Relaxed structures from a DFT study of one Ti atom on free-standing monolayer 1H-TaS2 with two S vacancies, one in each face and as close as they can be

They can include metastable forms and reference structures, such as a clean host or a free molecule. Learned potentials proposed many of the starting structures, and made any amorphous part.

A slab (S30Ta16Ti, net moment 3 μB), relaxed in rev-vdW-DF2:
47
Lattice="13.3021 0 0 -6.6511 11.52 0 0 0 17" pbc="T T F"
S 3.29 0.021 6.671
S -1.624 2.84 6.666
S 1.676 2.807 6.666
S 4.983 2.872 6.662
S 8.349 2.883 6.695
S 9.979 5.743 6.7
S 0.032 5.763 6.712
S 3.351 5.756 6.663
S 6.676 5.768 6.704
S -1.629 8.64 6.706
S 1.706 8.645 6.711
S -4.996 8.665 6.669
S 5.047 8.7 6.72
S 0.021 11.51 6.662
S 3.411 11.511 6.721
Ta 1.596 0.899 8.194
Ta 11.775 0.909 8.191
Ta 5.034 0.972 8.234
Ta 8.287 0.967 8.232
Ta 0.038 3.783 8.234
Ta 3.346 3.848 8.238
Ta 6.629 3.8 8.243
Ta 4.983 6.689 8.238
Ta -3.342 9.621 8.232
Ta 6.696 9.725 8.202
Ta 10.037 3.808 8.254
Ta -1.663 6.705 8.261
Ta 1.733 6.715 8.26
Ta 8.343 6.749 8.256
Ta 0.047 9.624 8.256
Ta 3.371 9.598 8.295
S 3.264 0.021 9.77
S 6.657 0.009 9.824
S -1.569 2.776 9.813
S 1.662 2.78 9.78
S 4.974 2.863 9.816
S 8.342 2.885 9.796
S 0.032 5.74 9.795
S 3.357 5.732 9.833
S 9.983 5.742 9.826
S 6.677 5.76 9.792
S 1.699 8.644 9.84
S -5.015 8.742 9.813
S -1.645 8.653 9.796
S 10.007 0.08 9.855
S 5.092 8.617 9.873
Ti 5.474 10.846 10.338

A slab (S30Ta16Ti, net moment 3 μB), relaxed in rev-vdW-DF2:
47
Lattice="13.3021 0 0 -6.6511 11.52 0 0 0 17" pbc="T T F"
S 1.622 2.789 6.718
S 4.976 2.846 6.706
S 8.313 2.837 6.693
S 11.672 2.801 6.721
S -0.001 5.711 6.71
S 3.325 5.731 6.663
S 9.979 5.737 6.661
S 6.636 5.759 6.662
S -1.664 8.601 6.705
S 1.658 8.603 6.714
S 5.041 8.657 6.664
S 8.261 8.651 6.672
S -3.371 11.505 6.669
S -0.001 11.517 6.699
S 3.362 11.498 6.666
Ta 1.559 0.85 8.202
Ta 11.734 0.86 8.191
Ta 3.328 3.851 8.238
Ta 6.662 3.869 8.242
Ta 9.938 3.851 8.232
Ta 4.974 6.692 8.237
Ta 8.309 6.662 8.233
Ta -3.368 9.595 8.232
Ta 3.377 9.587 8.234
Ta 6.652 9.679 8.194
Ta 4.959 0.909 8.256
Ta 8.354 0.915 8.255
Ta 0.009 3.793 8.295
Ta -1.678 6.659 8.255
Ta 1.684 6.652 8.259
Ta -0.009 9.6 8.262
S 4.983 2.849 9.789
S 8.307 2.843 9.799
S -0.003 5.719 9.839
S 3.349 5.738 9.832
S 9.954 5.741 9.824
S 6.64 5.772 9.814
S -1.684 8.608 9.797
S 1.678 8.614 9.794
S 5.057 8.682 9.781
S 8.247 8.673 9.769
S -3.446 11.483 9.813
S 0.002 11.515 9.827
S 3.446 11.482 9.814
S 1.718 2.793 9.873
S 11.568 2.805 9.853
Ti -0.022 1.349 10.339

A slab (S30Ta16Ti, net moment 2 μB), relaxed in rev-vdW-DF2:
47
Lattice="13.3021 0 0 -6.6511 11.52 0 0 0 17" pbc="T T F"
S 9.971 5.758 6.507
S 6.619 0.028 6.64
S 10.042 0.031 6.62
S 8.322 2.838 6.582
S 11.648 2.788 6.586
S 3.33 5.724 6.641
S 0.014 5.754 6.595
S 6.622 5.793 6.583
S 1.669 8.643 6.648
S -1.663 8.668 6.595
S 5.043 8.68 6.626
S 8.236 8.7 6.591
S 3.242 0.051 6.693
S 1.664 2.788 6.692
S 4.957 2.865 6.71
Ta -0.049 3.826 8.149
Ta 6.729 3.885 8.127
Ta 9.969 3.908 8.113
Ta -1.714 6.701 8.121
Ta 8.372 6.687 8.116
Ta 8.3 0.945 8.181
Ta 11.707 0.929 8.166
Ta 1.672 6.687 8.189
Ta 4.971 6.706 8.183
Ta -3.361 9.565 8.155
Ta -0.02 9.634 8.189
Ta 3.358 9.627 8.188
Ta 6.653 9.677 8.17
Ta 1.614 0.935 8.264
Ta 4.995 0.934 8.255
Ta 3.305 3.864 8.253
S 10.064 0.036 9.734
S 11.6 2.823 9.692
S 8.37 2.882 9.696
S -0.05 5.776 9.704
S 6.682 5.809 9.698
S 9.97 5.755 9.723
S -1.671 8.596 9.709
S 1.669 8.642 9.729
S 8.241 8.64 9.698
S 5.056 8.695 9.731
S 1.448 2.913 9.839
S 5.184 2.994 9.797
S 3.329 5.781 9.798
S -3.405 11.323 9.841
S 0.019 11.518 9.8
Ti 3.356 1.942 10.493

A slab (S30Ta16Ti, net moment 2 μB), relaxed in rev-vdW-DF2:
47
Lattice="13.3021 0 0 -6.6511 11.52 0 0 0 17" pbc="T T F"
S 1.682 3.106 6.779
S -3.153 11.404 6.798
S 5.087 2.909 6.949
S 6.686 0.01 6.998
S 11.673 2.794 7.018
S -0.015 5.784 7.04
S 3.37 5.821 6.974
S 1.639 8.639 7.012
S 5.026 8.699 7.032
S 3.352 11.506 6.979
S 8.378 2.9 7.092
S 9.962 5.732 7.113
S 6.711 5.813 7.074
S -1.67 8.61 7.073
S 8.239 8.727 7.077
Ti 2.002 1.172 7.991
Ta 11.63 0.858 8.539
Ta 5.012 0.997 8.513
Ta 0.002 3.805 8.522
Ta 3.424 3.872 8.474
Ta 8.324 0.936 8.589
Ta 6.648 3.856 8.611
Ta 1.703 6.729 8.576
Ta 4.984 6.726 8.594
Ta -3.359 9.629 8.57
Ta 0.019 9.637 8.594
Ta 3.313 9.594 8.568
Ta 6.57 9.69 8.637
Ta 10.079 3.798 8.655
Ta -1.653 6.699 8.65
Ta 8.339 6.772 8.656
S 3.181 0.106 10.031
S 1.719 2.82 9.993
S 6.614 0.033 10.144
Ta 0.723 0.595 10.058
S 4.992 2.881 10.119
S 0.042 5.704 10.143
S 3.337 5.724 10.128
S 3.381 11.508 10.135
S -1.46 2.675 10.221
S 8.352 2.864 10.154
S 9.983 5.736 10.21
S 6.665 5.801 10.17
S 1.652 8.632 10.154
S -1.693 8.676 10.156
S 4.998 8.69 10.163
S -5.046 8.801 10.216

A slab (S30Ta16Ti, net moment 3 μB), relaxed in rev-vdW-DF2:
47
Lattice="13.3021 0 0 -6.6511 11.52 0 0 0 17" pbc="T T F"
S 1.695 2.995 6.818
S -3.211 11.492 6.806
S 6.669 0.028 6.938
S 3.355 5.772 6.935
S 9.958 5.753 6.948
S 11.697 2.746 6.974
S 5 2.887 6.965
S 8.35 2.863 6.978
S -0.015 5.739 6.97
S 6.65 5.808 6.976
S -1.695 8.636 6.977
S 1.639 8.63 6.99
S 5.014 8.699 6.977
S 8.228 8.763 6.98
S 3.386 11.512 6.973
Ti 1.294 0.745 7.186
Ta 11.709 0.832 8.542
Ta 4.995 0.933 8.499
Ta 8.32 0.926 8.532
Ta 0.036 3.763 8.508
Ta 3.322 3.869 8.497
Ta 6.697 3.869 8.523
Ta 9.997 3.852 8.525
Ta -1.688 6.694 8.52
Ta 1.681 6.678 8.518
Ta 4.957 6.734 8.533
Ta 8.329 6.726 8.528
Ta -0.037 9.647 8.518
Ta 3.334 9.608 8.538
Ta -3.37 9.683 8.512
Ta 6.573 9.729 8.55
Ta 1.191 0.69 9.713
S 4.977 2.875 10.049
S 6.644 0.028 10.099
S 10.028 0 10.106
S -1.593 2.758 10.09
S 8.347 2.866 10.074
S -0.014 5.729 10.061
S 3.34 5.749 10.101
S 6.651 5.802 10.079
S 9.966 5.755 10.1
S -1.701 8.639 10.057
S 1.627 8.622 10.061
S 5.014 8.684 10.107
S -5.058 8.762 10.091
S 1.679 2.962 10.179
S -3.251 11.498 10.194

A slab (S30Ta16Ti, net moment 2 μB), relaxed in rev-vdW-DF2:
47
Lattice="13.3021 0 0 -6.6511 11.52 0 0 0 17" pbc="T T F"
Ti -5.46 10.832 6.656
S 3.306 0.083 7.14
S 8.232 8.615 7.14
S 6.667 0.016 7.182
S 10.059 0.033 7.229
S 1.584 2.78 7.184
S 11.652 2.791 7.229
S 4.975 2.886 7.201
S 8.334 2.868 7.187
S -0.017 5.74 7.201
S 9.971 5.738 7.182
S 3.331 5.756 7.174
S 6.639 5.768 7.202
S -1.686 8.653 7.157
S 1.671 8.665 7.201
S 5.036 8.758 7.184
Ta 3.287 3.823 8.741
Ta -1.69 6.736 8.746
Ta 1.665 6.719 8.735
Ta 4.984 6.762 8.741
Ta -3.342 9.609 8.712
Ta -0.028 9.615 8.746
Ta 1.54 0.914 8.805
Ta 11.72 0.913 8.816
Ta 5.024 0.962 8.765
Ta 8.293 0.978 8.771
Ta -0.013 3.787 8.768
Ta 6.688 3.818 8.759
Ta 9.951 3.849 8.771
Ta 8.33 6.688 8.765
Ta 3.365 9.637 8.768
Ta 6.629 9.73 8.805
S 10.028 0.029 10.339
S 1.649 2.844 10.332
S 11.64 2.821 10.339
S 4.965 2.884 10.302
S 8.32 2.877 10.344
S -3.326 5.768 10.336
S -0.012 5.763 10.295
S 3.334 5.755 10.294
S 6.636 5.778 10.302
S 1.654 8.649 10.295
S -5.026 8.708 10.286
S -1.693 8.657 10.304
S 5.013 8.67 10.332
S -3.404 11.518 10.286
S -0.008 11.516 10.336

A slab (S30Ta16Ti, net moment 2 μB), relaxed in rev-vdW-DF2:
47
Lattice="13.3021 0 0 -6.6511 11.52 0 0 0 17" pbc="T T F"
S 1.626 3.08 6.731
S 4.798 8.572 6.733
S 6.638 0.011 6.914
S 5.02 2.865 6.899
S 6.679 5.74 6.901
S 0.001 5.773 6.908
S 3.294 5.778 6.85
S 9.96 5.766 6.914
S -1.568 8.585 6.882
S 1.652 8.633 6.908
S 10.077 0.015 6.957
S 11.677 2.786 6.956
S 8.344 2.862 6.954
S -5.047 8.803 6.968
S -3.496 11.489 6.968
Ta 8.3 0.922 8.496
Ta 11.735 0.905 8.498
Ta 4.993 0.984 8.488
Ta 2.057 1.682 8.505
Ta 6.646 3.841 8.492
Ta -0.035 3.906 8.498
Ta 10.003 3.87 8.496
Ta 3.469 3.978 8.491
Ta 4.939 6.528 8.492
Ta -1.657 6.649 8.493
Ta 1.655 6.725 8.493
Ta 8.296 6.704 8.489
Ta 6.223 8.898 8.507
Ta -3.083 9.459 8.489
Ta 0.064 9.631 8.493
Ta 3.251 9.597 8.498
Ti -5.403 10.799 8.452
S 10.074 0.015 10.037
S 11.675 2.788 10.037
S 8.341 2.865 10.035
S -5.048 8.821 10
S -3.512 11.481 10
S 6.632 0.012 10.071
S 5.018 2.864 10.081
S 6.68 5.742 10.08
S 0.001 5.778 10.08
S 3.296 5.776 10.133
S 9.957 5.77 10.071
S -1.573 8.588 10.101
S 1.647 8.631 10.081
S 1.629 3.093 10.268
S 4.786 8.561 10.269

A slab (S30Ta16Ti, net moment 2 μB), relaxed in rev-vdW-DF2:
47
Lattice="13.3021 0 0 -6.6511 11.52 0 0 0 17" pbc="T T F"
S -1.636 3.097 6.729
S -4.79 8.556 6.737
S 6.669 0.015 6.932
S 8.279 2.867 6.927
S -3.296 5.776 6.874
S -0.003 5.784 6.916
S 3.341 5.774 6.93
S 6.621 5.751 6.927
S -1.647 8.632 6.917
S 1.571 8.591 6.903
S 3.226 0.006 6.961
S 1.617 2.787 6.965
S 4.952 2.863 6.971
S 5.045 8.825 7.009
S 3.511 11.476 7.006
Ta 1.576 0.906 8.507
Ta 4.986 0.917 8.506
Ta 8.303 0.982 8.515
Ta 11.241 1.674 8.484
Ta 0.031 3.924 8.501
Ta 3.286 3.876 8.505
Ta 6.652 3.852 8.511
Ta 9.844 3.971 8.511
Ta 8.372 6.541 8.512
Ta -1.664 6.731 8.509
Ta 1.647 6.651 8.509
Ta 4.991 6.7 8.516
Ta 7.069 8.897 8.498
Ta 3.084 9.463 8.515
Ta -3.249 9.586 8.503
Ta -0.066 9.633 8.509
Ti 5.414 10.803 8.576
S 3.225 0.007 10.05
S 1.615 2.787 10.044
S 4.948 2.86 10.042
S 5.038 8.797 10.042
S 3.487 11.49 10.037
S 6.662 0.014 10.087
S 8.276 2.87 10.097
S 6.621 5.746 10.1
S -0.004 5.776 10.099
S 3.336 5.766 10.09
S -1.652 8.634 10.098
S 1.563 8.587 10.12
S -3.292 5.777 10.15
S -1.631 3.07 10.262
S -4.802 8.573 10.271

A slab (S30Ta16Ti, net moment 2 μB), relaxed in rev-vdW-DF2:
47
Lattice="13.3021 0 0 -6.6511 11.52 0 0 0 17" pbc="T T F"
S 4.965 8.506 6.618
S -4.685 8.608 6.645
S 3.193 11.454 6.568
S -1.364 3.115 6.8
S 1.716 8.623 6.846
S -1.468 8.66 6.83
S 6.644 0.072 6.901
S 8.442 2.958 6.864
S -3.181 5.746 6.895
S 6.814 5.717 6.918
S 5.044 2.905 7.043
S 3.456 5.728 6.971
S 0.157 5.818 6.953
S 1.824 2.877 7.238
S 0.296 0.055 7.566
Ta 11.4 1.06 7.878
Ta 6.707 9.237 7.989
Ta 3.398 9.599 8.29
Ta 8.4 1.05 8.387
Ta 10.176 3.833 8.408
Ta 5.168 6.734 8.443
Ta 8.481 6.764 8.434
Ta -3.145 9.382 8.383
Ta 0.142 9.666 8.444
Ta 6.839 3.842 8.526
Ta -1.574 6.759 8.472
Ta 1.836 6.771 8.499
Ta 0.173 4.082 8.637
Ta 5.346 1.133 8.664
Ta 3.48 3.947 8.681
Ti 1.429 1.467 9.103
S 3.31 0.08 9.397
Ta 5.844 11.12 9.812
S -0.982 2.246 9.934
S -4.968 8.82 9.889
S 5.149 8.764 9.928
S 3.478 11.516 9.872
S 8.571 2.89 10.017
S -3.18 5.737 10.013
S 6.845 5.815 10.02
S -1.541 8.716 10.039
S 1.838 8.746 9.979
S 6.892 0.033 10.11
S 0.113 5.938 10.135
S 3.528 5.946 10.105
S 5.184 2.982 10.215
S 1.888 3.274 10.432
